Relaxed surfaces of Bi2Si2O7 (P21/c)

Miller indices refer to the conventional cell with roughly a = 4.8 Å, b = 11.2 Å, c = 5.8 Å, beta = 96.0°. A slab's termination, or an adsorbate's site, needn't be the most stable one. Unless it was free, the lattice is the bulk crystal's, which may come from another functional.

A (011) slab (12 Bi, 42 O and 12 Si atoms), relaxed in r2SCAN:
66
Lattice="4.6913 0 0 -0.4112 12.8055 0 0 0 29.194" pbc="T T F"
O 2.128 1.283 7.315
Bi 0.67 2.952 7.367
O 3.718 4.455 7.847
O 3.232 11.906 7.952
Bi 4.279 9.977 8.243
O 1.153 8.369 8.324
Si 3.09 0.555 8.368
O 4.308 1.645 8.719
O 1.572 3.702 9.164
Si 2.919 4.675 9.211
O 2.441 6.237 9.5
Si 1.892 7.778 9.613
O 2.341 0.355 9.841
O 3.203 8.814 9.819
O 0.518 10.802 10.032
O 3.771 4.229 10.549
Si 1.338 12 10.817
Bi 0.342 2.412 10.864
O 1.013 7.851 10.998
Bi 4.215 9.308 11.739
O 2.493 11.275 11.721
O 0.76 0.054 11.792
Bi 0.083 5.709 12.245
O 1.384 3.837 12.361
O 3.429 2.121 12.466
O 3.303 7.554 12.869
Si 2.608 3.261 13.29
Bi 3.481 12.559 13.308
O 3.566 4.519 13.719
O 0.086 10.795 13.715
O 1.206 6.401 14.04
Si 2.407 7.479 14.239
O 1.935 2.529 14.597
O 1.729 8.932 14.597
Si 1.051 10.384 14.955
O 2.252 11.463 15.154
O 0.303 0.539 15.475
O 3.372 7.068 15.479
Si 1.261 1.797 15.904
Bi -0.023 5.305 15.886
O 0.154 10.31 16.325
O 0.44 2.937 16.728
O 2.485 1.221 16.833
Bi 3.375 12.155 16.949
O 3.109 5.005 17.402
O 0.965 6.589 17.473
Bi 3.935 8.556 17.455
O 2.444 10.013 18.196
Bi 3.527 2.647 18.33
Si 2.12 5.864 18.377
O 0.098 0.83 18.645
O 2.94 7.062 19.163
O 1.528 4.703 19.353
O 0.255 9.049 19.375
Si 1.566 10.086 19.581
O 1.016 11.627 19.694
Si 0.95 0.383 19.983
O 2.297 1.357 20.03
O 4.253 3.413 20.475
Si 0.779 4.503 20.826
O 2.305 9.495 20.87
Bi 3.87 7.887 20.951
O 0.226 5.958 21.242
O 0.152 0.603 21.347
Bi 3.199 2.106 21.827
O 1.741 3.775 21.879
